Relaxed crystal structures

Hf2NiSiP (P63/mmc), relaxed in r2SCAN:
{"group": "P6_3/mmc", "cell": {"a": 3.82, "c": 12.723}, "sites": [["Hf", "4f", "1/3", "2/3", 0.112], ["Ni", "2b", 0, 0, 0.25], ["P", "2a", 0, 0, 0], ["Si", "2d", "1/3", "2/3", 0.75]]}

Hf2NiAsP (P63/mmc), relaxed in r2SCAN:
{"group": "P6_3/mmc", "cell": {"a": 3.837, "c": 12.793}, "sites": [["Hf", "4f", "1/3", "2/3", 0.1057], ["Ni", "2b", 0, 0, 0.25], ["P", "2a", 0, 0, 0], ["As", "2d", "1/3", "2/3", 0.75]]}

Pa2NiPTe (P63/mmc), relaxed in r2SCAN:
{"group": "P6_3/mmc", "cell": {"a": 3.896, "c": 16.227}, "sites": [["Pa", "4f", "1/3", "2/3", 0.1349], ["Ni", "2b", 0, 0, 0.25], ["Te", "2a", 0, 0, 0], ["P", "2d", "1/3", "2/3", 0.75]]}

Pa2NiSbP (P63/mmc), relaxed in r2SCAN:
{"group": "P6_3/mmc", "cell": {"a": 3.925, "c": 15.892}, "sites": [["Pa", "4f", "1/3", "2/3", 0.1326], ["Ni", "2b", 0, 0, 0.25], ["Sb", "2a", 0, 0, 0], ["P", "2d", "1/3", "2/3", 0.75]]}

Pa2NiAsP (P63/mmc), relaxed in r2SCAN:
{"group": "P6_3/mmc", "cell": {"a": 3.889, "c": 14.909}, "sites": [["Pa", "4f", "1/3", "2/3", 0.1222], ["Ni", "2b", 0, 0, 0.25], ["As", "2a", 0, 0, 0], ["P", "2d", "1/3", "2/3", 0.75]]}
